Relaxed structures: P21/c MoO2(010) on Fm-3m K2Te(111)

1 cell of MoO2(010) on 1 of K2Te(111), with [001] along [10-1]; the film is strained by +4.2% and +1.9% in the plane and −3.8% along its normal. The learned potential PET-MAD placed the film on the substrate, for up to three pairs of terminations. DFT then relaxed up to 6 Å on each side of the interface, with the rest of the substrate held and the rest of the film rigid, and the same atoms of each slab alone.

The interface (8 K, 10 Mo, 20 O and 4 Te atoms), relaxed in r2SCAN+rVV10:
42
Lattice="5.7496 0 0 -2.8748 4.9793 0 0 0 43.2" pbc="T T F"
K -0.001 3.322 7.354
Te 0 0.001 8.46
K 2.883 1.669 9.673
K 0 0 12.007
Te 2.875 1.66 13.181
K 0 3.32 14.354
K 2.875 1.66 16.701
Te 0 3.32 17.875
K 0 0 19.049
K 0.018 3.31 21.592
Te -2.776 4.921 22.363
K 2.709 1.698 23.231
O -0.843 2.341 24.105
O 0.604 4.48 24.338
Mo 5.114 0.522 25.081
Mo 0.354 2.933 25.396
O 2.272 3.545 25.904
O 0.983 1.137 26.091
O 3.836 1.124 26.47
O -0.712 3.658 26.686
Mo 3.308 2.794 27.494
Mo 2.211 0.585 27.566
O -2.397 4.71 28.434
O 1.724 2.225 28.543
O -1.147 2.227 28.834
O 0.503 4.703 28.932
Mo 5.067 0.564 29.819
Mo 0.425 2.841 29.905
O 0.84 1.186 30.94
O 2.093 3.696 30.854
O 3.738 1.186 31.145
O -0.782 3.685 31.269
Mo 2.166 0.582 32.211
Mo 3.314 2.829 32.151
O -2.339 4.702 33.23
O 1.762 2.206 33.314
O -1.147 2.209 33.579
O 0.433 4.743 33.669
Mo 5.05 0.445 34.436
Mo 0.499 2.812 34.556
O 1.808 3.873 35.523
O -0.083 1.564 35.868

The slab of Fm-3m K2Te(111) alone (8 K and 4 Te atoms), relaxed in r2SCAN+rVV10:
12
Lattice="5.7496 0 0 -2.8748 4.9793 0 0 0 30.24" pbc="T T F"
K -0.001 3.322 6.973
Te 0 0.001 8.078
K 2.883 1.669 9.292
K 0 0 11.625
Te 2.875 1.66 12.799
K 0 3.32 13.973
K 2.875 1.66 16.32
Te 0 3.32 17.493
K 0 0 18.667
K 0.001 3.323 20.983
Te 0.003 0.001 22.196
K 2.882 1.657 23.267

The strained slab of P21/c MoO2(010) alone (10 Mo and 20 O atoms), relaxed in r2SCAN+rVV10:
30
Lattice="5.7496 0 0 -2.8748 4.9793 0 0 0 25.6" pbc="T T F"
O -0.356 1.876 6.897
O 0.934 4.368 6.973
Mo 4.954 0.453 8.152
Mo 0.484 2.962 8.221
O 0.936 1.159 8.934
O 2.261 3.558 8.913
O 3.753 1.121 9.371
O -0.742 3.684 9.439
Mo 3.319 2.776 10.449
Mo 2.158 0.564 10.501
O -2.393 4.702 11.36
O 1.719 2.207 11.488
O -1.134 2.216 11.74
O 0.493 4.7 11.818
Mo 5.054 0.555 12.753
Mo 0.412 2.832 12.838
O 2.08 3.687 13.787
O 0.828 1.177 13.873
O 3.726 1.177 14.078
O -0.795 3.676 14.202
Mo 2.153 0.573 15.144
Mo 3.301 2.82 15.084
O 1.749 2.197 16.247
O -2.352 4.693 16.163
O -1.16 2.2 16.512
O 0.421 4.734 16.602
Mo 5.037 0.436 17.369
Mo 0.487 2.804 17.489
O 1.796 3.865 18.457
O -0.096 1.555 18.801
